Relaxed crystal structures

Zn4Te3Se (Pmm2), relaxed in r2SCAN+rVV10:
{"group": "Pmm2", "cell": {"a": 4.229, "b": 8.462, "c": 5.95}, "sites": [["Zn", "1a", 0, 0, 0], ["Zn", "1b", 0, 0.5, 0.0337], ["Zn", "2h", 0.5, 0.2634, 0.4989], ["Te", "1c", 0.5, 0, 0.259], ["Te", "2g", 0, 0.2577, 0.7583], ["Se", "1d", 0.5, 0.5, 0.2573]]}

In4Sb3P (Pmm2), relaxed in r2SCAN+rVV10:
{"group": "Pmm2", "cell": {"a": 4.493, "b": 9.01, "c": 6.352}, "sites": [["In", "1a", 0, 0, 0], ["In", "1b", 0, 0.5, 0.047], ["In", "2h", 0.5, 0.2686, 0.4993], ["Sb", "1c", 0.5, 0, 0.264], ["Sb", "2g", 0, 0.261, 0.7627], ["P", "1d", 0.5, 0.5, 0.2613]]}

Mg4Te3S (P-43m), relaxed in r2SCAN+rVV10:
{"group": "P-43m", "cell": {"a": 6.235}, "sites": [["Mg", "4e", 0.232, 0.232, 0.232], ["Te", "3c", 0, 0.5, 0.5], ["S", "1a", 0, 0, 0]]}

Cd4Te3S (Pmm2), relaxed in r2SCAN+rVV10:
{"group": "Pmm2", "cell": {"a": 4.493, "b": 9.017, "c": 6.305}, "sites": [["Cd", "1a", 0, 0, 0], ["Cd", "1b", 0, 0.5, 0.0561], ["Cd", "2h", 0.5, 0.2697, 0.4989], ["Te", "1c", 0.5, 0, 0.2673], ["Te", "2g", 0, 0.2628, 0.7653], ["S", "1d", 0.5, 0.5, 0.2623]]}

Mg4Te3Se (Pmm2), relaxed in r2SCAN+rVV10:
{"group": "Pmm2", "cell": {"a": 4.466, "b": 8.952, "c": 6.281}, "sites": [["Mg", "1a", 0, 0, 0], ["Mg", "1b", 0, 0.5, 0.0396], ["Mg", "2h", 0.5, 0.2652, 0.4981], ["Te", "1c", 0.5, 0, 0.2621], ["Te", "2g", 0, 0.2594, 0.7598], ["Se", "1d", 0.5, 0.5, 0.2577]]}
